Relaxed surfaces of Sr2YIrO6 (P21/c)

Miller indices refer to the conventional cell with roughly a = 5.8 Å, b = 5.9 Å, c = 10.1 Å, beta = 124.9°. A slab's termination, or an adsorbate's site, needn't be the most stable one. Unless it was free, the lattice is the bulk crystal's, which may come from another functional.

A (001) slab (4 Ir, 24 O, 8 Sr and 4 Y atoms, net moment 8 μB), relaxed in r2SCAN with the first 17 atoms held:
40
Lattice="5.7827 0 0 0 5.8028 0 0 0 30.1573" pbc="T T F"
Sr 2.982 0.192 11.931
Sr 0.007 3.093 11.907
O 2.537 2.817 12.048
O 4.507 1.735 13.671
O 4.104 4.472 13.655
Y 0.065 0 13.965
Ir 2.956 2.901 13.965
O 1.809 1.331 14.275
O 1.406 4.068 14.259
O 3.375 2.986 15.882
Sr 0.124 2.71 16.022
Sr 2.93 5.611 15.998
O 5.461 0.084 16.139
O 1.245 4.233 17.746
O 1.648 1.166 17.762
Ir 0.098 0 18.056
Y 2.989 2.901 18.056
O 3.371 3.103 7.712
O 5.513 0.089 7.95
Sr 5.719 2.681 8.038
Sr 3.053 5.539 8.036
O 1.667 1.105 9.585
O 1.164 4.177 9.588
Y 2.918 2.874 9.836
Ir 0.06 5.788 9.845
O 4.72 1.609 10.133
O 4.229 4.666 10.145
O 0.429 5.719 11.763
O 4.334 4.664 18.318
O 4.738 1.588 18.38
O 0.477 5.712 20.007
Sr 3.023 0.089 20.223
Sr 0.069 3.049 20.203
O 2.627 3.048 20.17
O 4.351 1.661 21.837
O 4.386 4.389 21.831
Ir 2.976 3.004 22.008
O 1.636 1.597 22.12
Y 0.138 0.097 22.156
O 1.705 4.324 22.384

A (010) slab (4 Ir, 24 O, 8 Sr and 4 Y atoms, net moment 8 μB), relaxed in r2SCAN:
40
Lattice="5.7827 0 0 -0.0651 8.1819 0 0 0 26.7664" pbc="T T F"
O 3.708 0.036 8.069
O 4.194 3.94 8.099
Y 5.591 0.035 8.932
O 0.368 2.14 8.96
Sr 2.984 6.141 9.026
Ir 5.7 4.039 9.132
Sr 2.873 1.972 9.207
O 5.512 6.039 9.232
O 1.67 4.247 9.999
O 1.678 7.951 10.389
O 4.515 0.289 10.816
O 4.798 3.943 10.809
Sr -0.045 6.23 11.785
Ir 2.874 0.02 11.919
O 2.519 1.959 11.86
Y 2.835 4.094 11.931
O 3.165 6.251 11.95
Sr 5.749 2.016 12.16
O 1.241 7.953 13.111
O 1.087 4.353 13.263
O 4.011 0.262 13.503
O 4.164 3.862 13.656
Sr 2.825 6.107 14.607
Y 5.759 0.003 14.836
O 0.307 2.16 14.816
Ir 5.733 4.111 14.847
O 5.378 6.05 14.906
Sr 2.879 2.139 14.981
O 1.591 4.38 15.95
O 1.874 8.034 15.958
O 4.602 3.86 16.377
O 4.594 0.156 16.768
O 2.653 1.948 17.534
Sr 5.732 6.063 17.559
Ir 2.776 8.129 17.634
Sr 0.125 2.05 17.74
Y 2.667 4.126 17.835
O 3.227 6.231 17.807
O 0.784 4.127 18.697
O 1.27 8.031 18.668
